Relaxed surfaces of Hf7Te5Y2Ca3Al2 (I4/mmm)

Miller indices refer to the conventional cell with roughly a = 4.3 Å, c = 101.4 Å. A slab's termination, or an adsorbate's site, needn't be the most stable one. Unless it was free, the lattice is the bulk crystal's, which may come from another functional.

A (001) slab with Ca6Te10Y4 beyond the crystal's formula (4 Al, 12 Ca, 14 Hf, 20 Te and 8 Y atoms), relaxed in PBEsol:
58
Lattice="4.3083 0 0 0 4.3083 0 0 0 94.564" pbc="T T F"
Te 0 0 7.664
Y 2.154 2.154 8.256
Y 0 0 10.792
Te 2.154 2.154 11.197
Te 0 0 14.043
Ca 2.154 2.154 14.25
Ca 0 0 17.273
Te 2.154 2.154 17.354
Te 0 0 20.464
Ca 2.154 2.154 20.524
Ca 0 0 23.636
Te 2.154 2.154 23.691
Te 0 0 26.799
Ca 2.154 2.154 26.894
Ca 0 0 29.907
Te 2.154 2.154 30.121
Te 0 0 32.954
Y 2.154 2.154 33.397
Y 0 0 35.938
Te 2.154 2.154 36.508
Hf 2.154 0 38.771
Hf 0 2.154 38.771
Al 0 0 40.84
Hf 2.154 2.154 40.873
Hf 2.154 0 43.029
Hf 0 2.154 43.029
Al 0 0 45.148
Hf 2.154 2.154 45.146
Hf 2.154 0 47.282
Hf 0 2.154 47.282
Al 0 0 49.416
Hf 2.154 2.154 49.418
Hf 2.154 0 51.535
Hf 0 2.154 51.535
Al 0 0 53.724
Hf 2.154 2.154 53.692
Hf 2.154 0 55.793
Hf 0 2.154 55.793
Te 2.154 2.154 58.056
Y 0 0 58.626
Y 2.154 2.154 61.167
Te 0 0 61.61
Te 2.154 2.154 64.443
Ca 0 0 64.657
Ca 2.154 2.154 67.67
Te 0 0 67.765
Ca 0 0 70.928
Te 2.154 2.154 70.873
Ca 2.154 2.154 74.04
Te 0 0 74.1
Te 2.154 2.154 77.21
Ca 0 0 77.291
Ca 2.154 2.154 80.314
Te 0 0 80.521
Te 2.154 2.154 83.367
Y 0 0 83.772
Y 2.154 2.154 86.308
Te 0 0 86.9

A (001) slab with Ca6Te6 beyond the crystal's formula (4 Al, 12 Ca, 14 Hf, 16 Te and 4 Y atoms), relaxed in PBEsol:
50
Lattice="4.3083 0 0 0 4.3083 0 0 0 81.7921" pbc="T T F"
Te 0 0 7.648
Ca 2.154 2.154 7.872
Ca 0 0 10.865
Te 2.154 2.154 10.965
Te 0 0 14.075
Ca 2.154 2.154 14.127
Ca 0 0 17.239
Te 2.154 2.154 17.304
Te 0 0 20.411
Ca 2.154 2.154 20.496
Ca 0 0 23.515
Te 2.154 2.154 23.736
Te 0 0 26.566
Y 2.154 2.154 27.01
Y 0 0 29.551
Te 2.154 2.154 30.122
Hf 2.154 0 32.385
Hf 0 2.154 32.385
Al 0 0 34.453
Hf 2.154 2.154 34.486
Hf 2.154 0 36.643
Hf 0 2.154 36.643
Al 0 0 38.762
Hf 2.154 2.154 38.76
Hf 2.154 0 40.896
Hf 0 2.154 40.896
Al 0 0 43.031
Hf 2.154 2.154 43.032
Hf 2.154 0 45.149
Hf 0 2.154 45.149
Al 0 0 47.339
Hf 2.154 2.154 47.306
Hf 2.154 0 49.407
Hf 0 2.154 49.407
Te 2.154 2.154 51.671
Y 0 0 52.241
Y 2.154 2.154 54.782
Te 0 0 55.226
Te 2.154 2.154 58.056
Ca 0 0 58.277
Ca 2.154 2.154 61.296
Te 0 0 61.381
Te 2.154 2.154 64.488
Ca 0 0 64.554
Te 0 0 67.717
Ca 2.154 2.154 67.665
Te 2.154 2.154 70.827
Ca 0 0 70.927
Ca 2.154 2.154 73.92
Te 0 0 74.144

A (001) slab with Ca4Te4 beyond the crystal's formula (4 Al, 10 Ca, 14 Hf, 14 Te and 4 Y atoms), relaxed in PBEsol:
46
Lattice="4.3083 0 0 0 4.3083 0 0 0 75.3302" pbc="T T F"
Te 2.154 2.154 7.598
Ca 0 0 7.813
Ca 2.154 2.154 10.822
Te 0 0 10.9
Ca 0 0 14.041
Te 2.154 2.154 14.046
Te 0 0 17.191
Ca 2.154 2.154 17.253
Ca 0 0 20.292
Te 2.154 2.154 20.501
Te 0 0 23.339
Y 2.154 2.154 23.778
Y 0 0 26.322
Te 2.154 2.154 26.891
Hf 2.154 0 29.154
Hf 0 2.154 29.154
Al 0 0 31.223
Hf 2.154 2.154 31.256
Hf 2.154 0 33.412
Hf 0 2.154 33.412
Al 0 0 35.531
Hf 2.154 2.154 35.529
Hf 2.154 0 37.665
Hf 0 2.154 37.665
Al 0 0 39.799
Hf 2.154 2.154 39.801
Hf 2.154 0 41.918
Hf 0 2.154 41.918
Al 0 0 44.107
Hf 2.154 2.154 44.074
Hf 2.154 0 46.176
Hf 0 2.154 46.176
Te 2.154 2.154 48.439
Y 0 0 49.008
Y 2.154 2.154 51.552
Te 0 0 51.992
Te 2.154 2.154 54.829
Ca 0 0 55.038
Te 0 0 58.139
Ca 2.154 2.154 58.077
Ca 0 0 61.289
Te 2.154 2.154 61.285
Te 0 0 64.43
Ca 2.154 2.154 64.508
Ca 0 0 67.518
Te 2.154 2.154 67.732

A (001) slab (4 Al, 6 Ca, 14 Hf, 10 Te and 4 Y atoms), relaxed in PBEsol:
38
Lattice="4.3083 0 0 0 4.3083 0 0 0 62.5978" pbc="T T F"
Te 2.154 2.154 7.598
Ca 0 0 7.772
Te 0 0 10.848
Ca 2.154 2.154 10.844
Ca 0 0 13.942
Te 2.154 2.154 14.119
Te 0 0 16.975
Y 2.154 2.154 17.409
Y 0 0 19.956
Te 2.154 2.154 20.524
Hf 2.154 0 22.789
Hf 0 2.154 22.789
Al 0 0 24.858
Hf 2.154 2.154 24.891
Hf 2.154 0 27.047
Hf 0 2.154 27.047
Al 0 0 29.165
Hf 2.154 2.154 29.163
Hf 2.154 0 31.299
Hf 0 2.154 31.299
Al 0 0 33.433
Hf 2.154 2.154 33.434
Hf 2.154 0 35.551
Hf 0 2.154 35.551
Al 0 0 37.74
Hf 2.154 2.154 37.707
Hf 2.154 0 39.809
Hf 0 2.154 39.809
Te 2.154 2.154 42.074
Y 0 0 42.641
Y 2.154 2.154 45.189
Te 0 0 45.623
Te 2.154 2.154 48.479
Ca 0 0 48.656
Te 0 0 51.75
Ca 2.154 2.154 51.754
Ca 0 0 54.826
Te 2.154 2.154 55

A (001) slab with Ca2Te2 beyond the crystal's formula (4 Al, 8 Ca, 14 Hf, 12 Te and 4 Y atoms), relaxed in PBEsol:
42
Lattice="4.3083 0 0 0 4.3083 0 0 0 68.9347" pbc="T T F"
Te 0 0 7.561
Ca 2.154 2.154 7.807
Ca 0 0 10.768
Te 2.154 2.154 10.904
Te 0 0 13.963
Ca 2.154 2.154 14.088
Ca 0 0 17.077
Te 2.154 2.154 17.304
Te 0 0 20.131
Y 2.154 2.154 20.583
Y 0 0 23.117
Te 2.154 2.154 23.694
Hf 2.154 0 25.957
Hf 0 2.154 25.957
Al 0 0 28.025
Hf 2.154 2.154 28.058
Hf 2.154 0 30.215
Hf 0 2.154 30.215
Al 0 0 32.333
Hf 2.154 2.154 32.332
Hf 2.154 0 34.467
Hf 0 2.154 34.467
Al 0 0 36.602
Hf 2.154 2.154 36.603
Hf 2.154 0 38.72
Hf 0 2.154 38.72
Al 0 0 40.91
Hf 2.154 2.154 40.876
Hf 2.154 0 42.978
Hf 0 2.154 42.978
Te 2.154 2.154 45.241
Y 0 0 45.818
Y 2.154 2.154 48.352
Te 0 0 48.803
Te 2.154 2.154 51.63
Ca 0 0 51.858
Ca 2.154 2.154 54.847
Te 0 0 54.972
Te 2.154 2.154 58.031
Ca 0 0 58.166
Ca 2.154 2.154 61.127
Te 0 0 61.373

A (001) slab with Al2CaHf7Te3Y2 beyond the crystal's formula (8 Al, 10 Ca, 28 Hf, 18 Te and 8 Y atoms), relaxed in PBEsol:
72
Lattice="4.3083 0 0 0 4.3083 0 0 0 106.6731" pbc="T T F"
Te 0 0 7.556
Ca 2.154 2.154 7.895
Ca 0 0 10.714
Te 2.154 2.154 11.015
Te 0 0 13.79
Y 2.154 2.154 14.267
Y 0 0 16.783
Te 2.154 2.154 17.368
Hf 2.154 0 19.625
Hf 0 2.154 19.625
Al 0 0 21.693
Hf 2.154 2.154 21.726
Hf 2.154 0 23.882
Hf 0 2.154 23.882
Al 0 0 26.001
Hf 2.154 2.154 25.999
Hf 2.154 0 28.135
Hf 0 2.154 28.135
Al 0 0 30.268
Hf 2.154 2.154 30.27
Hf 2.154 0 32.387
Hf 0 2.154 32.387
Hf 2.154 2.154 34.543
Al 0 0 34.576
Hf 2.154 0 36.644
Hf 0 2.154 36.644
Te 2.154 2.154 38.906
Y 0 0 39.476
Y 2.154 2.154 42.017
Te 0 0 42.461
Te 2.154 2.154 45.292
Ca 0 0 45.508
Ca 2.154 2.154 48.523
Te 0 0 48.615
Te 2.154 2.154 51.722
Ca 0 0 51.781
Ca 2.154 2.154 54.892
Te 0 0 54.951
Te 2.154 2.154 58.058
Ca 0 0 58.15
Ca 2.154 2.154 61.165
Te 0 0 61.381
Te 2.154 2.154 64.213
Y 0 0 64.656
Y 2.154 2.154 67.197
Te 0 0 67.767
Hf 2.154 0 70.029
Hf 0 2.154 70.029
Hf 0 0 72.13
Al 2.154 2.154 72.097
Hf 2.154 0 74.286
Hf 0 2.154 74.286
Hf 0 0 76.403
Al 2.154 2.154 76.405
Hf 2.154 0 78.539
Hf 0 2.154 78.539
Hf 0 0 80.674
Al 2.154 2.154 80.672
Hf 2.154 0 82.791
Hf 0 2.154 82.791
Hf 0 0 84.947
Al 2.154 2.154 84.98
Hf 2.154 0 87.048
Hf 0 2.154 87.048
Te 0 0 89.305
Y 2.154 2.154 89.89
Y 0 0 92.406
Te 2.154 2.154 92.883
Te 0 0 95.658
Ca 2.154 2.154 95.959
Ca 0 0 98.778
Te 2.154 2.154 99.117

A (001) slab with Al4Hf14Te4Y4 beyond the crystal's formula (8 Al, 6 Ca, 28 Hf, 14 Te and 8 Y atoms), relaxed in PBEsol:
64
Lattice="4.3083 0 0 0 4.3083 0 0 0 94.366" pbc="T T F"
Te 0 0 7.457
Y 2.154 2.154 8.227
Y 0 0 10.544
Te 2.154 2.154 11.243
Hf 2.154 0 13.469
Hf 0 2.154 13.469
Al 0 0 15.533
Hf 2.154 2.154 15.569
Hf 2.154 0 17.725
Hf 0 2.154 17.725
Al 0 0 19.843
Hf 2.154 2.154 19.842
Hf 2.154 0 21.977
Hf 0 2.154 21.977
Al 0 0 24.111
Hf 2.154 2.154 24.113
Hf 2.154 0 26.23
Hf 0 2.154 26.23
Al 0 0 28.419
Hf 2.154 2.154 28.386
Hf 2.154 0 30.487
Hf 0 2.154 30.487
Te 2.154 2.154 32.75
Y 0 0 33.321
Y 2.154 2.154 35.862
Te 0 0 36.306
Te 2.154 2.154 39.138
Ca 0 0 39.354
Ca 2.154 2.154 42.369
Te 0 0 42.462
Ca 0 0 45.628
Te 2.154 2.154 45.568
Ca 2.154 2.154 48.738
Te 0 0 48.798
Te 2.154 2.154 51.904
Ca 0 0 51.997
Ca 2.154 2.154 55.012
Te 0 0 55.228
Te 2.154 2.154 58.06
Y 0 0 58.504
Y 2.154 2.154 61.045
Te 0 0 61.616
Hf 2.154 0 63.879
Hf 0 2.154 63.879
Al 2.154 2.154 65.947
Hf 0 0 65.98
Hf 2.154 0 68.136
Hf 0 2.154 68.136
Hf 0 0 70.253
Al 2.154 2.154 70.255
Hf 2.154 0 72.389
Hf 0 2.154 72.389
Hf 0 0 74.524
Al 2.154 2.154 74.523
Hf 2.154 0 76.641
Hf 0 2.154 76.641
Hf 0 0 78.797
Al 2.154 2.154 78.833
Hf 2.154 0 80.898
Hf 0 2.154 80.898
Te 0 0 83.123
Y 2.154 2.154 83.822
Y 0 0 86.139
Te 2.154 2.154 86.909
